Relaxed point defects in ZnSiN2 (I-42d)

Each is one defect in a periodic cell, named by the atoms that it adds and removes. Nearby atoms may have rearranged, and its site needn't be the most stable one. Unless it was free, the lattice is the bulk crystal's, which may come from another functional.

One interstitial Zn atom (N48Si24Zn25), loosely relaxed in r2SCAN:
97
Lattice="-6.6608 -6.6608 -4.1496 6.6608 -6.6608 -4.1496 4.4405 -4.4405 8.2992" pbc="T T T"
N 1.374 -12.22 -7.25
Zn 0.005 -11.113 -6.23
N 1.117 -14.178 -5.179
N -3.357 -9.773 -5.198
N 1.065 -9.673 -5.226
Si 0.001 -13.316 -4.152
Si 4.609 -8.929 -4.191
Si -0.156 -8.822 -4.201
Zn 2.275 -11.261 -4.095
Zn 2.224 -8.917 -3.672
N 3.908 -10.214 -3.328
N 0.564 -7.547 -3.334
N 3.572 -14.443 -3.098
N 0.849 -12.211 -3.096
N -0.88 -9.98 -3.131
N -3.582 -7.779 -3.13
N 5.324 -7.772 -3.112
N 3.585 -5.562 -3.103
N -0.942 -5.431 -3.101
Zn 2.226 -13.329 -2.058
Si 4.533 -11.166 -2.093
Si -0.003 -11.069 -2.078
Zn -2.232 -8.874 -2.085
Zn 6.669 -8.881 -2.063
Si -4.428 -6.682 -2.079
Si 4.441 -6.68 -2.066
Si -0.085 -6.594 -2.11
Zn 2.195 -4.444 -2.086
Zn -2.253 -4.393 -2.042
Zn 2.208 -8.867 -1.555
N 3.342 -11.951 -1.053
N -1.139 -11.944 -1.076
N -1.119 -7.525 -1.054
N 1.098 -5.813 -1.064
N -0.998 -3.074 -1.12
N 3.328 -16.423 -1.032
N 5.573 -10.249 -1.03
N -3.305 -5.846 -1.043
N 5.565 -5.795 -1.048
N 1.024 -10.295 -0.894
N 3.41 -7.455 -0.888
Zn -0.01 -13.307 -0.073
Zn 4.43 -13.328 -0.002
Si -2.227 -11.084 -0.022
Si 2.212 -11.147 0.022
Si 6.676 -11.094 0.004
Zn 4.485 -8.911 0.037
Zn 8.875 -8.874 0.016
Zn -0.051 -8.849 0.036
Si -2.197 -6.695 0.018
Si 2.212 -6.61 0.03
Zn -0.004 -4.456 0.002
Zn 4.43 -4.451 -0.006
Si 2.216 -2.224 -0.015
N 3.076 -14.454 1.026
N 1.331 -12.264 1.006
N 5.797 -12.196 1.022
N -1.381 -9.99 1.039
N 3.069 -10.008 1.032
N 1.367 -7.766 1.029
N 5.818 -7.762 1.038
N 1.348 -3.316 1.036
N 7.524 -9.995 1.053
N -1.272 -5.671 1.075
N 3.058 -5.504 1.055
Si 2.162 -13.365 2.033
Si 6.658 -13.32 1.999
Zn 0.012 -11.098 2.036
Zn 4.427 -6.645 2.042
Zn 4.428 -11.107 2.079
Zn 8.892 -11.104 2.067
Si -2.23 -8.893 2.085
Si 2.217 -8.882 2.059
Si 6.662 -8.872 2.069
Zn 0.041 -6.707 2.125
Si 2.209 -4.408 2.086
N 3.223 -12.454 3.025
N 7.81 -12.526 3.087
N 1.101 -9.74 3.086
N 5.517 -9.704 3.08
N -1.124 -8.044 3.129
N 3.318 -7.999 3.076
N 7.781 -8.039 3.107
N 1.123 -5.291 3.127
N 3.317 -3.55 3.117
Zn -2.196 -11.106 4.145
Zn 2.214 -11.078 4.14
Si -0.004 -8.904 4.139
Si 8.882 -8.901 4.147
Si 4.41 -8.844 4.132
Zn 2.233 -6.66 4.14
Zn 6.608 -10.965 4.18
N 5.335 -7.753 5.125
N 0.849 -7.778 5.158
N 3.591 -5.541 5.162
Si 4.503 -6.638 6.161
N 5.578 -5.784 7.234

One interstitial Zn atom (N48Si24Zn25, charge +1, atomic moments summing to 0.7 μB), loosely relaxed in r2SCAN:
97
Lattice="-6.6608 -6.6608 -4.1496 6.6608 -6.6608 -4.1496 4.4405 -4.4405 8.2992" pbc="T T T"
N 1.36 -12.229 -7.253
Zn -0.027 -11.111 -6.235
N -3.257 -9.764 -5.243
N 1.079 -9.786 -5.187
N 1.196 -14.105 -5.039
Si -4.301 -8.928 -4.186
Si -0.017 -8.901 -4.158
Si 4.283 -8.857 -4.196
Zn -2.205 -6.672 -4.154
Si -0.009 -13.261 -4.11
Zn 2.197 -11.126 -4.149
N 5.098 -7.63 -3.294
N 3.589 -14.426 -3.107
N 0.835 -12.175 -3.078
N -0.883 -9.993 -3.106
N 3.548 -9.994 -3.117
N -3.568 -7.788 -3.104
N 0.848 -7.791 -3.13
N -0.858 -5.563 -3.102
N 3.524 -5.5 -3.116
Zn 2.197 -13.324 -2.091
Si -0.024 -11.08 -2.05
Si 4.404 -11.106 -2.073
Zn -2.217 -8.895 -2.056
Zn 2.189 -8.887 -2.073
Si -4.431 -6.673 -2.066
Si -0.002 -6.694 -2.085
Si 4.383 -6.627 -2.098
Zn -2.223 -4.459 -2.082
Zn 2.2 -4.432 -2.067
Zn 6.653 -8.885 -1.338
N 3.285 -16.377 -1.079
N 3.285 -11.968 -1.057
N 3.318 -7.533 -1.054
N 1.125 -5.849 -1.058
N 5.541 -5.821 -1.059
N -1.119 -11.969 -1.023
N 1.085 -10.226 -1.02
N -1.114 -7.528 -1.03
N -3.319 -5.795 -1.045
N -1.131 -3.047 -1.013
N 5.45 -10.33 -0.913
Zn 4.414 -13.332 -0.052
Zn 4.416 -17.611 -0.029
Si 6.631 -11.186 0.031
Si 2.194 -11.104 -0.005
Zn -0.014 -8.882 0.019
Zn 4.349 -8.875 0.042
Si -2.227 -6.665 -0.003
Si 2.225 -6.693 0.008
Zn -0.001 -4.607 -0.017
Zn 4.442 -4.467 0.005
Zn -4.378 -8.917 0.052
Zn -0.004 -2.218 0.631
N 1.539 -3.494 0.875
N 3.09 -14.436 0.992
N 5.754 -12.278 1.03
N 1.349 -12.221 1.033
N 7.485 -10.014 1.015
N 1.349 -7.784 1.049
N 5.796 -7.779 1.012
N -1.371 -10.008 1.051
N 3.048 -10.009 1.051
N -1.382 -5.556 1.051
N 3.121 -5.625 1.052
Si 2.257 -13.323 2.032
Si 6.6 -13.376 2.052
Zn 0.004 -11.104 2.072
Zn 4.433 -11.112 2.059
Zn 8.851 -11.115 2.07
Si -2.224 -8.877 2.069
Si 2.202 -8.897 2.087
Si 6.641 -8.891 2.063
Zn -0.009 -6.679 2.081
Zn 4.451 -6.693 2.102
Si 2.258 -4.502 2.068
N 7.673 -12.465 3.046
N 3.336 -12.466 3.096
N 1.102 -9.764 3.123
N 5.53 -9.746 3.093
N -1.11 -8.044 3.112
N 3.315 -8.04 3.122
N 7.744 -8.019 3.085
N 1.101 -5.313 3.106
N 3.326 -3.604 3.118
Zn 6.633 -11.093 4.141
Si 4.429 -8.901 4.145
Si 8.845 -8.866 4.132
Zn 6.657 -6.667 4.143
Si -0.002 -8.901 4.151
Zn 2.207 -6.681 4.151
Si 4.436 -4.453 4.158
N 0.854 -7.797 5.187
N 5.286 -7.785 5.18
N 3.565 -5.556 5.193
Si 4.431 -6.673 6.185
N 5.56 -5.858 7.281

One interstitial Zn atom (N108Si54Zn55, charge +2), relaxed in r2SCAN:
217
Lattice="-13.3216 0 0 0 -13.3216 0 -6.6608 -6.6608 12.4487" pbc="T T T"
Zn -4.471 -13.293 0.001
Zn -8.853 -4.471 0.001
Zn -13.319 -2.217 0.711
N -11.942 -12.198 1.038
N -7.515 -12.203 1.034
N -3.097 -12.188 1.036
N -10.235 -9.982 1.037
N -5.806 -9.987 1.033
N -1.367 -9.987 1.032
N -11.961 -7.776 1.033
N -7.519 -7.774 1.033
N -3.09 -7.779 1.036
N -10.229 -5.574 1.036
N -5.81 -5.557 1.032
N -1.385 -5.563 1.038
N -11.86 -3.392 0.965
N -7.518 -3.333 1.033
N -3.115 -3.329 1.041
N -10.211 -1.109 1.04
N -5.808 -1.106 1.034
N -1.463 -1.048 0.968
Si -11.059 -13.297 2.063
Si -6.664 -13.315 2.073
Si -2.25 -13.279 2.089
Zn -13.318 -11.069 2.074
Zn -8.863 -11.083 2.07
Zn -4.461 -11.082 2.08
Si -11.098 -8.879 2.075
Si -6.663 -8.88 2.072
Si -2.228 -8.882 2.075
Zn -13.329 -6.69 2.073
Zn -8.865 -6.68 2.08
Zn -4.46 -6.676 2.068
Si -11.076 -4.483 2.089
Si -2.266 -4.463 2.063
Si -6.663 -4.446 2.072
Zn -8.85 -2.23 2.087
Zn -4.478 -2.21 2.088
Zn -13.333 -2.211 3.015
N -7.767 -14.178 3.114
N -3.343 -14.166 3.113
N -5.559 -12.454 3.111
N -14.428 -12.441 3.106
N -9.97 -12.447 3.111
N -12.209 -9.736 3.113
N -7.768 -9.736 3.114
N -3.338 -9.735 3.114
N -14.437 -8.025 3.112
N -9.987 -8.026 3.114
N -5.556 -8.024 3.113
N -12.218 -5.319 3.106
N -7.768 -5.306 3.11
N -3.356 -5.314 3.11
N -9.983 -3.595 3.112
N -5.559 -3.584 3.114
N -12.147 -14.094 3.18
N -14.5 -3.664 3.179
Zn -11.078 -11.078 4.149
Zn -2.246 -6.683 4.148
Zn -10.987 -15.554 4.199
Zn -6.664 -15.542 4.155
Zn -2.343 -15.527 4.202
Si -8.862 -13.306 4.152
Si -4.46 -13.308 4.154
Si -13.312 -13.222 4.184
Zn -6.662 -11.091 4.153
Zn -2.239 -11.079 4.161
Si -13.324 -8.881 4.152
Si -8.875 -8.881 4.153
Si -4.45 -8.88 4.152
Zn -11.088 -6.684 4.161
Zn -6.666 -6.671 4.151
Si -13.335 -4.537 4.181
Si -8.867 -4.454 4.155
Si -4.465 -4.457 4.152
N -14.163 -14.43 5.136
N -12.484 -3.331 5.136
N -9.717 -14.412 5.202
N -5.305 -14.43 5.187
N -12.445 -12.164 5.213
N -8.014 -12.202 5.194
N -3.589 -12.207 5.187
N -14.188 -9.983 5.189
N -9.732 -9.987 5.194
N -5.306 -9.988 5.191
N -12.46 -7.779 5.19
N -8.02 -7.773 5.192
N -3.594 -7.774 5.193
N -14.201 -5.597 5.211
N -9.738 -5.555 5.187
N -5.313 -5.561 5.193
N -3.611 -3.351 5.202
N -8.022 -3.332 5.187
Si -13.324 -15.542 6.215
Si -8.868 -15.541 6.23
Si -4.46 -15.544 6.23
Zn -15.556 -13.314 6.22
Zn -11.088 -13.304 6.234
Zn -6.661 -13.316 6.229
Si -13.324 -11.071 6.241
Si -8.874 -11.095 6.231
Si -4.449 -11.098 6.227
Zn -15.556 -8.881 6.226
Zn -11.093 -8.883 6.228
Zn -6.664 -8.882 6.229
Si -13.324 -6.69 6.24
Si -8.878 -6.665 6.227
Si -4.452 -6.667 6.23
Zn -15.559 -4.457 6.23
Zn -11.095 -4.45 6.22
Zn -6.667 -4.449 6.227
N -14.438 -16.401 7.234
N -9.998 -16.399 7.246
N -16.652 -14.687 7.246
N -12.211 -14.683 7.235
N -14.434 -11.963 7.247
N -12.216 -5.799 7.248
N -5.559 -16.408 7.264
N -7.769 -14.677 7.264
N -9.984 -11.954 7.267
N -5.552 -11.959 7.269
N -16.659 -10.243 7.263
N -12.205 -10.232 7.272
N -7.77 -10.237 7.275
N -14.444 -7.53 7.27
N -9.99 -7.519 7.264
N -5.557 -7.525 7.274
N -16.663 -5.808 7.265
N -7.775 -5.803 7.269
Si -15.543 -15.545 8.286
Si -11.107 -15.541 8.286
Si -6.664 -15.543 8.293
Zn -13.323 -13.323 8.285
Zn -8.882 -13.319 8.299
Zn -4.439 -13.327 8.289
Si -15.543 -11.106 8.288
Si -11.101 -11.103 8.3
Si -6.662 -11.104 8.302
Zn -13.326 -8.882 8.285
Zn -8.891 -8.88 8.296
Zn -4.437 -8.881 8.295
Si -15.548 -6.66 8.299
Si -11.107 -6.657 8.289
Si -6.664 -6.659 8.301
Zn -13.329 -4.442 8.285
Zn -8.891 -4.438 8.289
Zn -4.447 -4.444 8.297
N -16.401 -16.654 9.322
N -11.97 -16.65 9.316
N -7.53 -16.646 9.324
N -14.68 -14.436 9.316
N -10.248 -14.431 9.321
N -5.798 -14.439 9.324
N -16.395 -12.22 9.325
N -11.963 -12.217 9.327
N -7.519 -12.207 9.349
N -14.671 -9.997 9.312
N -10.242 -9.992 9.344
N -16.406 -7.77 9.344
N -11.979 -7.767 9.312
N -14.687 -5.546 9.328
N -10.254 -5.544 9.325
N -5.801 -9.997 9.351
N -7.524 -7.766 9.351
N -5.807 -5.556 9.35
Si -15.503 -8.878 10.344
Si -11.144 -8.884 10.345
Si -6.662 -8.881 10.349
Si -15.538 -17.754 10.364
Si -11.113 -17.753 10.36
Si -6.666 -17.74 10.358
Zn -17.756 -15.545 10.359
Zn -13.325 -15.544 10.359
Zn -8.894 -15.541 10.358
Si -15.536 -13.332 10.36
Si -11.109 -13.33 10.364
Si -6.661 -13.344 10.358
Zn -17.742 -11.117 10.357
Zn -13.329 -11.114 10.359
Zn -8.899 -11.121 10.368
Zn -17.746 -6.64 10.37
Zn -13.321 -6.65 10.359
Zn -8.906 -6.646 10.357
N -16.647 -18.615 11.409
N -12.22 -18.611 11.399
N -7.803 -18.587 11.382
N -18.873 -16.902 11.407
N -14.432 -16.899 11.402
N -10.007 -16.89 11.398
N -16.642 -14.193 11.398
N -12.217 -14.186 11.401
N -7.776 -14.182 11.405
N -18.846 -12.496 11.384
N -14.428 -12.473 11.398
N -10 -12.468 11.407
N -16.59 -9.764 11.372
N -12.226 -9.748 11.401
N -14.422 -8.014 11.401
N -10.057 -7.999 11.373
N -7.776 -9.703 11.464
N -18.87 -8.058 11.464
Zn -15.511 -19.961 12.435
Zn -6.656 -19.8 12.407
Si -13.323 -17.753 12.441
Si -17.746 -17.74 12.441
Si -8.906 -17.736 12.443
Zn -15.532 -15.542 12.441
Zn -11.116 -15.54 12.441
Zn -6.665 -15.542 12.441
Si -17.743 -13.347 12.443
Si -13.324 -13.33 12.441
Si -8.901 -13.342 12.44
Zn -6.671 -11.277 12.409
Zn -11.133 -11.121 12.432
Si -17.618 -8.899 12.416
Si -13.324 -8.881 12.443
Si -9.026 -8.863 12.417
